Relaxed structures: F-43m GaP(110) on R-3m NaErS2(10-14)

3 cells of GaP(110) on 2 of NaErS2(10-14), with [1-10] along [1-210]; the film is strained by +1.8% and −2.4% in the plane and +0.7% along its normal. The learned potential PET-MAD placed the film on the substrate, for up to three pairs of terminations. DFT then relaxed up to 6 Å on each side of the interface, with the rest of the substrate held and the rest of the film rigid, and the same atoms of each slab alone.

The interface (14 Er, 30 Ga, 14 Na, 30 P and 28 S atoms), relaxed in r2SCAN+rVV10:
116
Lattice="3.914 0 0 0 15.9087 0 0 0 50.4" pbc="T T F"
S 1.96 6.401 6.535
S 1.96 14.355 6.535
S 1.958 2.152 6.742
Na 0.003 4.329 6.662
S 1.958 10.106 6.742
Na 0.003 12.283 6.662
Er 0.001 0.222 6.829
Er 0.001 8.177 6.829
S 0 0.381 9.475
Er 1.957 2.307 9.475
Na 1.956 6.241 9.468
S 0 8.335 9.475
Er 1.957 10.262 9.475
Na 1.956 14.196 9.468
S 3.913 4.182 9.567
S 3.913 12.136 9.567
S 1.957 2.354 12.243
S 1.957 10.308 12.243
Na 0 0.251 12.322
Er 0 4.228 12.322
Na 0 8.205 12.322
Er 0 12.182 12.322
S 1.957 6.102 12.401
S 1.957 14.056 12.401
S 0 4.28 15.032
S 0 12.234 15.032
Na 1.957 2.177 15.111
Er 1.957 6.154 15.111
Na 1.957 10.131 15.111
Er 1.957 14.108 15.111
S 0 0.073 15.19
S 0 8.028 15.19
S 1.957 6.206 17.821
S 1.957 14.16 17.821
Er 0 0.125 17.9
Na 0 4.103 17.9
Er 0 8.08 17.9
Na 0 12.057 17.9
S 1.957 1.999 17.98
S 1.957 9.954 17.98
S 0 8.131 20.56
S 0 0.176 20.678
Na 1.957 6.081 20.705
Er 1.957 10.002 20.653
Na 1.957 13.933 20.672
Er 1.957 2.079 20.778
S 0 3.946 20.842
S 0 11.905 20.823
S 1.958 9.86 23.256
Na 0.001 7.967 23.421
S 1.958 2.222 23.541
Er 0.001 11.644 23.539
Na 0.001 15.654 23.496
Er 0.001 4.101 23.563
S 1.958 6.025 23.617
S 1.958 13.418 24.156
P 0.001 0.129 26.183
Ga 1.958 6.287 26.224
P 0.001 10.845 26.16
P 0.001 5.042 26.257
Ga 1.958 12.173 26.282
Ga 1.958 1.278 26.592
P 1.958 8.045 27.929
Ga 0.001 9.412 28.01
P 1.958 13.493 28.197
Ga 0.001 14.786 28.167
P 1.958 2.803 28.318
Ga 0.001 4.072 28.337
Ga 1.958 6.835 30.023
P 0.001 10.699 30.037
P 0.001 0.142 30.139
P 0.001 5.517 30.142
Ga 1.958 12.052 30.074
Ga 1.958 1.413 30.179
P 1.959 2.8 32.034
Ga 0.001 4.118 32.034
P 1.959 8.103 32.034
Ga 0.001 9.421 32.034
P 1.959 13.406 32.034
Ga 0.001 14.724 32.034
P 0.002 0.149 33.969
Ga 1.958 1.467 33.969
P 0.002 5.452 33.969
Ga 1.958 6.77 33.969
P 0.002 10.755 33.969
Ga 1.958 12.072 33.969
P 1.959 2.8 35.905
Ga 0.001 4.118 35.904
P 1.959 8.103 35.905
Ga 0.001 9.421 35.904
P 1.959 13.406 35.905
Ga 0.001 14.724 35.904
P 0.002 0.149 37.84
Ga 1.958 1.467 37.84
P 0.002 5.452 37.84
Ga 1.958 6.77 37.84
P 0.002 10.755 37.84
Ga 1.958 12.072 37.84
Ga 0.004 4.1 39.748
Ga 0.004 9.403 39.748
Ga 0.004 14.706 39.748
P 1.96 2.778 39.789
P 1.96 8.081 39.789
P 1.96 13.384 39.789
P 0.007 0.146 41.687
P 0.007 5.449 41.687
P 0.007 10.752 41.687
Ga 1.965 1.466 41.777
Ga 1.965 6.769 41.777
Ga 1.965 12.072 41.777
Ga 0.001 3.741 43.258
Ga 0.001 9.044 43.258
Ga 0.001 14.346 43.258
P 1.96 2.629 43.85
P 1.96 7.932 43.85
P 1.96 13.235 43.85

The strained slab of F-43m GaP(110) alone (30 Ga and 30 P atoms), relaxed in r2SCAN+rVV10:
60
Lattice="3.914 0 0 0 15.9087 0 0 0 32" pbc="T T F"
P 3.911 5.29 7.09
P 3.911 10.592 7.089
P 3.91 15.896 7.093
Ga 1.953 1.098 7.682
Ga 1.954 6.402 7.68
Ga 1.954 11.704 7.679
P 1.958 2.809 9.249
Ga 0.002 4.128 9.16
P 1.958 8.112 9.248
Ga 0.002 9.431 9.16
P 1.958 13.414 9.248
Ga 0.003 14.732 9.162
P 0.003 0.136 11.148
P 0.002 5.439 11.148
P 0.002 10.742 11.148
Ga 1.961 1.46 11.186
Ga 1.961 6.763 11.185
Ga 1.961 12.065 11.186
P 1.96 2.809 13.095
Ga 0.002 4.127 13.095
P 1.96 8.112 13.095
Ga 0.002 9.43 13.095
P 1.96 13.415 13.095
Ga 0.002 14.732 13.095
P 0.003 0.158 15.031
Ga 1.959 1.475 15.03
P 0.003 5.46 15.031
Ga 1.959 6.778 15.03
P 0.003 10.763 15.031
Ga 1.959 12.081 15.03
P 1.96 2.809 16.966
Ga 0.002 4.127 16.965
P 1.96 8.112 16.966
Ga 0.002 9.43 16.965
P 1.96 13.415 16.966
Ga 0.002 14.732 16.965
P 0.003 0.158 18.901
Ga 1.959 1.475 18.901
P 0.003 5.46 18.901
Ga 1.959 6.778 18.901
P 0.003 10.763 18.901
Ga 1.959 12.081 18.901
P 1.962 2.787 20.85
Ga 0.005 4.109 20.809
P 1.962 8.089 20.85
Ga 0.005 9.412 20.809
P 1.962 13.392 20.85
Ga 0.005 14.715 20.809
P 0.008 0.154 22.748
P 0.008 5.457 22.748
P 0.008 10.76 22.748
Ga 1.966 1.474 22.838
Ga 1.966 6.777 22.838
Ga 1.966 12.08 22.838
Ga 0.003 3.749 24.319
Ga 0.003 9.052 24.319
Ga 0.003 14.355 24.319
P 1.961 2.638 24.911
P 1.961 7.94 24.911
P 1.961 13.243 24.911
